Relaxed surfaces of CaIn2O4 (Pnma)

Miller indices refer to the conventional cell with roughly a = 9.7 Å, b = 3.2 Å, c = 11.3 Å. A slab's termination, or an adsorbate's site, needn't be the most stable one. Unless it was free, the lattice is the bulk crystal's, which may come from another functional.

A (112) slab (16 Ca, 32 In and 64 O atoms), relaxed in r2SCAN:
112
Lattice="10.1813 0 0 2.0362 12.865 0 0 0 25.7018" pbc="T T F"
O 11.36 7.678 7.669
O 1.537 4.689 7.89
O 4.232 5.909 7.893
Ca 9.787 6.086 8.034
O 7.003 1.021 8.079
O 6.114 8.646 8.063
O 8.421 11.17 8.105
Ca 3.81 3.715 8.353
O 8.836 3.995 8.511
O 2.355 1.894 8.6
In 0.53 3.012 8.607
In 5.981 6.658 8.676
In 1.526 9.328 8.734
In 7.96 9.315 8.844
In 7.321 12.859 8.756
In 2.467 6.332 8.889
In 7.124 2.816 8.997
O 9.856 1.03 9.089
In 1.587 0.048 9.186
Ca 10.223 12.259 9.177
O 2.557 11.021 9.319
O 8.028 7.091 9.424
O 5.478 11.886 9.366
O 6.219 4.648 9.503
Ca 4.75 9.496 9.616
O 4.975 1.97 9.697
O 9.977 9.552 9.904
O 2.632 8.134 10.113
O 10.652 6.132 10.225
O 3.19 4.701 10.466
O 0.667 3.204 10.718
Ca 8.587 4.948 10.697
O 5.22 7.21 10.668
O 7.018 9.672 10.707
O 8.178 12.374 10.745
Ca 3.007 2.264 11.04
O 7.772 2.552 11.088
In 9.686 1.536 11.249
O 1.421 0.365 11.345
In 5.118 5.103 11.347
In 10.778 7.966 11.271
In 6.211 11.521 11.42
In 5.971 1.42 11.638
In 7.112 7.731 11.575
In 1.448 4.868 11.748
O 10.851 12.417 11.665
In 2.537 11.329 11.791
O 4.427 10.324 11.959
Ca 9.226 10.644 11.951
O 5.148 3.23 12.332
O 7.006 5.637 12.343
Ca 3.633 7.915 12.299
O 11.64 9.613 12.333
O 4.034 0.539 12.394
O 9.006 8.104 12.511
O 1.56 6.708 12.815
O 9.639 4.707 12.887
O 2.194 3.311 13.191
O 7.166 10.876 13.308
O 9.741 1.802 13.368
Ca 7.566 3.5 13.403
O 4.193 5.777 13.359
O 6.051 8.184 13.37
O 6.772 1.091 13.742
Ca 1.973 0.771 13.751
In 8.662 0.086 13.91
In 9.752 6.546 13.953
O 2.385 11.862 14.036
In 4.088 3.684 14.127
In 5.228 9.995 14.063
In 7.024 12.759 14.282
In 10.603 3.449 14.431
In 6.082 6.312 14.355
O 9.779 11.049 14.357
In 11.695 9.878 14.453
O 3.428 8.863 14.614
Ca 8.193 9.151 14.662
O 4.182 1.742 14.995
O 5.98 4.204 15.034
Ca 2.612 6.466 15.005
O 10.532 8.211 14.983
O 5.058 11.906 14.957
O 8.009 6.713 15.236
O 10.729 5.283 15.476
O 8.567 3.281 15.588
O 1.223 1.863 15.798
O 6.224 9.445 16.004
Ca 6.449 1.919 16.086
O 4.98 6.766 16.199
O 3.172 4.324 16.278
O 7.757 12.394 16.335
O 8.643 0.393 16.383
In 9.612 11.367 16.516
Ca 3.013 12.021 16.525
O 11.525 10.384 16.612
In 4.075 8.599 16.705
In 8.732 5.082 16.812
In 3.239 2.1 16.858
In 5.915 11.421 16.946
In 9.674 2.086 16.968
In 5.219 4.757 17.026
In 10.67 8.402 17.095
O 8.844 9.521 17.101
O 2.363 7.42 17.191
Ca 7.389 7.7 17.349
O 2.778 0.245 17.596
O 5.085 2.769 17.639
O 4.197 10.394 17.622
Ca 1.412 5.329 17.668
O 6.967 5.505 17.808
O 9.663 6.726 17.812
O 10.021 3.736 18.033

A (312) slab (20 Ca, 40 In and 80 O atoms), relaxed in r2SCAN:
140
Lattice="13.0251 0 0 -4.7749 12.7978 0 0 0 25.8933" pbc="T T F"
O 9.357 1.561 7.541
O 3.093 6.694 7.836
O 8.944 5.661 8.131
O -0.534 3.062 8.348
Ca 10.122 3.648 8.275
In 1.418 7.681 8.296
O -0.489 8.59 8.311
Ca -2.595 10.003 8.282
O 7.539 12.673 8.326
In 0.728 1.349 8.429
In 7.528 1.569 8.393
In 8.269 7.535 8.371
O -2.668 12.32 8.398
O 8.034 9.582 8.515
In 10.476 0.376 9.02
O 5.596 1.617 9.009
O 2.599 2.223 9.024
Ca 2.542 4.56 8.981
O 4.822 4.784 8.979
In 3.866 0.361 9.126
In 4.735 6.835 9.194
O 0.599 6.024 9.26
Ca 2.907 10.799 9.312
O 10.024 7.929 9.443
O 4.538 9.055 9.439
O 0.6 11.569 9.358
In -1.319 6.761 9.46
O 7.908 3.265 9.613
O 8.312 0.183 9.801
O 6.764 7.287 9.875
O 1.814 8.859 9.986
In 6.486 9.508 10.138
Ca -4.346 11.704 10.193
O 10.603 1.992 10.342
In 5.736 3.44 10.267
O 10.9 4.981 10.334
In -0.101 9.749 10.265
In -0.68 3.3 10.434
Ca 8.37 5.34 10.456
O -2.201 10.461 10.485
O 6.199 11.659 10.615
O 0.425 1.322 10.652
O 3.516 6.589 11.007
In 2.292 2.186 11.244
O 1.172 4.083 11.179
O 3.746 0.513 11.336
In 8.72 2.036 11.279
O -0.843 7.904 11.266
Ca 1.375 12.716 11.284
In 3.431 8.68 11.427
O 4.031 3.346 11.529
Ca 1.178 6.442 11.529
In -2.967 8.625 11.463
O 8.11 9.486 11.56
O 2.957 10.868 11.602
O 6.348 5.111 11.715
O 6.649 2.152 11.951
O 5.321 9.203 12.195
O 0.131 10.548 12.227
Ca 11.897 0.771 12.33
In 4.882 11.39 12.339
O 9.031 3.826 12.38
O 9.32 6.816 12.381
In -1.735 11.543 12.388
In 10.726 5.139 12.533
In 4.291 5.219 12.512
Ca 6.821 7.324 12.548
O -1.153 3.21 12.644
O -3.84 12.209 12.571
O 9.445 0.738 12.842
O 1.989 8.388 13.051
O -0.439 5.916 13.249
Ca 4.612 1.802 13.346
O -2.526 9.715 13.322
In 7.143 3.906 13.381
In 0.707 3.987 13.36
O 2.114 2.31 13.512
O 2.402 5.3 13.513
In 8.394 10.381 13.505
Ca -0.464 8.355 13.564
In 1.777 10.534 13.554
O 6.528 11.375 13.666
O 1.338 12.721 13.698
O 4.784 6.974 13.942
O 5.085 4.015 14.178
O 3.702 11.056 14.291
O -1.451 12.438 14.333
In 1.375 0.501 14.431
Ca 10.255 2.684 14.365
O 7.402 5.78 14.364
In 8.002 0.446 14.466
O 12.276 1.222 14.628
In 9.142 6.94 14.649
In 2.713 7.09 14.615
O 7.687 8.613 14.557
Ca 5.284 9.208 14.609
O 10.262 5.043 14.714
O 7.918 2.537 14.886
O -2.017 7.804 15.241
O 0.46 10.265 15.278
Ca 3.064 3.786 15.437
O -4.166 11.462 15.409
In -0.912 5.826 15.459
O 0.533 4.145 15.559
In 5.698 5.686 15.626
O 0.831 7.134 15.551
In 6.759 12.175 15.628
Ca -2.02 10.22 15.701
In 0.172 12.416 15.756
O 9.619 0.267 15.907
O 4.669 1.839 16.019
O 3.121 8.943 16.093
O 3.526 5.86 16.281
O 1.409 1.197 16.45
In -0.273 2.365 16.433
O 6.895 0.071 16.454
O 6.058 10.355 16.536
O 10.834 3.102 16.634
Ca 3.752 11.125 16.581
In 6.699 2.291 16.699
In 7.567 8.765 16.767
O 6.611 4.342 16.915
Ca 8.892 4.566 16.912
O 8.835 6.903 16.869
O 5.837 7.508 16.884
In 0.957 8.749 16.873
O -1.375 12.342 17.378
In 3.164 1.591 17.523
O -1.057 6.064 17.545
In 3.905 7.557 17.5
In -2.32 7.777 17.464
O 9.327 9.604 17.496
O 11.922 0.536 17.583
In 10.016 1.445 17.597
Ca 1.311 5.478 17.619
O -0.881 9.251 17.568
Ca -3.772 11.921 17.612
O 2.489 3.465 17.762
O 8.341 2.432 18.057
O 2.076 7.564 18.352

A (113) slab (20 Ca, 40 In and 80 O atoms), relaxed in r2SCAN with the first 56 atoms held:
140
Lattice="10.1813 0 0 3.0543 14.5655 0 0 0 28.3956" pbc="T T F"
In 5.088 5.072 12.072
O 4.035 0.345 12.161
O 7.112 9.625 12.258
In 1.398 4.711 12.38
In 10.82 7.933 12.479
O 5.106 3.019 12.601
O 8.183 12.299 12.698
In 7.13 7.572 12.787
O 7.007 5.365 13.131
In 6.238 11.299 13.239
O 9.687 1.482 13.322
O 2.147 2.922 13.437
Ca 1.987 0.389 13.501
O 9.635 4.391 13.47
Ca 3.613 7.651 13.527
O 3.443 13.118 13.512
O 6.728 0.685 13.59
O 4.471 10.038 13.643
In 11.706 14.215 13.577
Ca 7.586 3.071 13.707
Ca 9.213 10.333 13.732
In 2.548 11.073 13.656
O 10.81 12.17 13.721
O 1.565 6.331 13.763
O 9.053 7.8 13.797
O 11.693 9.24 13.912
In 8.015 13.989 13.994
O 4.193 5.358 14.102
In 4.07 3.151 14.446
O 6.071 12.989 14.535
O 6.094 7.704 14.633
In 10.561 2.79 14.755
In 9.802 6.011 14.853
O 4.088 1.097 14.975
O 7.165 10.377 15.073
In 6.112 5.65 15.162
O 5.989 3.443 15.506
In 5.22 9.378 15.613
O 11.724 14.126 15.696
O 1.129 1.001 15.811
O 8.617 2.47 15.845
Ca 2.595 5.73 15.901
O 2.425 11.196 15.886
Ca 4.023 13.033 15.875
O 3.453 8.117 16.017
In 11.711 9.151 16.03
In 10.688 12.294 15.952
O 8.765 13.329 15.964
Ca 6.568 1.15 16.081
O 10.728 4.41 16.137
Ca 8.195 8.412 16.107
O 9.792 10.249 16.096
O 8.035 5.879 16.171
O 10.675 7.319 16.286
In 6.997 12.067 16.369
O 3.175 3.436 16.476
O 9.443 13.318 7.516
O 7.108 1.464 8.099
In 9.322 11.422 8.206
In 5.396 0.378 8.51
O 9.021 9.392 8.453
O 1.533 5.302 8.555
Ca 11.457 14.083 8.711
O 2.327 2.421 8.797
Ca 3.768 4.262 8.813
O 4.22 6.481 8.81
Ca 9.809 7.025 8.835
In 10.666 3.539 8.905
O 8.767 4.461 8.946
O 11.638 8.266 8.914
Ca 5.645 11.612 8.915
O 6.564 14.016 8.913
In 1.618 0.454 9.008
O 9.865 1.403 9.027
O 3.798 13.084 9.03
In 7.098 3.17 9.256
O 11.053 11.715 9.341
O 5.868 9.294 9.511
In 5.909 7.092 9.728
O 7.821 11.584 9.725
O 5.022 2.247 9.765
In 2.445 6.711 9.907
In 11.628 9.865 10.131
O 6.202 4.929 10.179
In 7.964 9.513 10.29
O 9.189 14.152 10.418
O 7.886 7.324 10.567
In 7.236 13.26 10.881
O 10.726 3.365 11.022
Ca 3.004 2.326 11.132
O 3.164 4.816 11.125
O 10.593 6.323 11.128
O 1.424 0.453 11.215
In 9.659 1.552 11.19
Ca 8.585 5.031 11.21
In 3.55 12.995 11.177
O 7.745 2.576 11.293
Ca 4.567 9.544 11.315
O 5.474 11.986 11.315
Ca 10.242 12.341 11.378
O 11.862 14.062 11.366
O 2.595 8.234 11.479
O 9.958 9.742 11.515
O 2.673 11.065 11.481
In 5.966 1.361 11.571
O 5.204 7.261 11.834
In 3.083 1.255 16.865
O 5.042 11.117 16.884
In 9.575 0.921 17.05
In 8.801 4.122 17.201
O 5.231 5.765 17.311
In 5.149 3.653 17.482
O 6.215 8.468 17.486
O 6.32 13.74 17.484
O 5.034 1.579 17.84
O 7.533 0.519 18.049
In 4.118 7.508 18.001
O 11.53 9.278 18.246
O 3.039 13.632 18.185
Ca 1.394 3.782 18.348
O 2.446 6.174 18.296
In 9.601 10.228 18.274
O 7.757 11.309 18.332
Ca 8.505 13.862 18.278
Ca 7.402 6.498 18.425
In 10.73 7.156 18.364
Ca 2.989 10.95 18.353
O 10.572 12.16 18.45
O 9.604 2.519 18.476
O 8.873 8.275 18.517
O 6.996 3.874 18.617
O 9.61 5.41 18.72
In 5.901 10.299 18.725
O 2.048 1.355 18.765
In 4.959 13.893 19.096
O 4.191 9.185 19.202
In 7.751 2.139 19.434
In 11.51 13.743 19.387
O 4.86 11.962 19.698
O 8.008 0.597 20.773

A (210) slab (16 Ca, 32 In and 64 O atoms), relaxed in r2SCAN with the first 44 atoms held:
112
Lattice="11.3222 0 0 0 11.6085 0 0 0 25.7438" pbc="T T F"
Ca 9.599 3.305 10.892
Ca 7.385 9.109 10.892
In 1.283 5.695 11.234
In 4.378 11.499 11.234
O 10.476 5.548 11.331
In 6.858 5.578 11.311
O 6.507 11.352 11.331
In 10.126 11.383 11.311
O 4.815 2.042 11.734
O 0.846 7.846 11.734
In 6.944 1.896 11.831
In 1.197 2.012 11.754
In 10.039 7.7 11.831
In 4.464 7.816 11.754
Ca 3.938 4.285 12.173
Ca 1.724 10.089 12.173
O 8.862 1.129 12.342
O 8.121 6.934 12.342
O 7.67 3.892 12.435
O 9.313 9.696 12.435
O 0.302 0.329 12.876
O 11.02 3.243 12.868
O 5.359 6.133 12.876
O 5.963 9.047 12.868
O 2.009 5.484 13.309
O 3.652 11.288 13.309
O 2.46 2.442 13.402
O 3.201 8.247 13.402
Ca 9.599 5.091 13.571
Ca 7.385 10.895 13.571
In 4.378 1.676 13.912
In 1.283 7.48 13.912
O 6.507 1.53 14.01
In 10.126 1.56 13.99
O 10.476 7.334 14.01
In 6.858 7.364 13.99
In 1.197 3.797 14.433
O 4.815 3.828 14.413
O 0.846 9.632 14.413
In 4.464 9.602 14.433
In 6.944 3.681 14.51
In 10.039 9.486 14.51
Ca 1.724 0.267 14.852
Ca 3.938 6.071 14.852
O 6.095 5.368 7.626
O 10.888 11.172 7.626
Ca 10.47 1.715 8.104
O 1.452 1.914 8.15
O 3.251 4.192 8.075
Ca 6.514 7.519 8.104
O 4.209 7.718 8.15
O 2.411 9.996 8.075
O 10.508 3.941 8.481
In 1.287 4.021 8.536
O 6.476 9.745 8.481
In 4.374 9.825 8.536
In 6.831 3.879 8.734
In 10.152 9.683 8.734
In 4.291 5.751 8.889
In 1.37 11.555 8.889
O 4.825 0.354 9.057
O 0.836 6.159 9.057
In 6.914 0.07 9.212
In 10.069 5.874 9.212
Ca 3.614 2.329 9.383
Ca 2.047 8.133 9.383
O 7.595 2.088 9.458
O 9.389 7.893 9.458
O 8.244 5 9.758
O 8.739 10.805 9.758
O 5.366 4.316 10.225
O 0.295 10.121 10.225
O 10.9 1.504 10.297
O 6.084 7.308 10.297
O 2.432 0.604 10.676
O 1.961 3.722 10.68
O 3.229 6.409 10.676
O 3.7 9.526 10.68
O 8.89 2.967 15.068
O 7.622 5.654 15.064
O 8.093 8.772 15.068
O 9.361 11.458 15.064
O 0.423 2.068 15.446
O 5.239 7.872 15.446
O 11.027 5.06 15.518
O 5.956 10.864 15.518
O 2.583 4.376 15.986
O 3.078 10.18 15.986
O 3.727 1.483 16.286
O 1.934 7.288 16.286
Ca 7.709 1.243 16.361
Ca 9.275 7.047 16.361
In 4.408 3.502 16.532
In 1.253 9.306 16.532
O 6.497 3.217 16.686
O 10.486 9.022 16.686
In 9.952 3.625 16.855
In 7.031 9.429 16.855
In 1.17 5.497 17.01
In 4.491 11.301 17.01
In 6.948 5.355 17.208
In 10.035 11.16 17.208
O 4.847 5.435 17.262
O 0.814 11.24 17.262
O 9.87 1.658 17.594
Ca 0.853 1.857 17.64
O 7.113 7.462 17.594
Ca 4.808 7.661 17.64
O 8.912 5.184 17.668
O 8.072 10.989 17.668
O 0.434 4.008 18.118
O 5.227 9.812 18.118
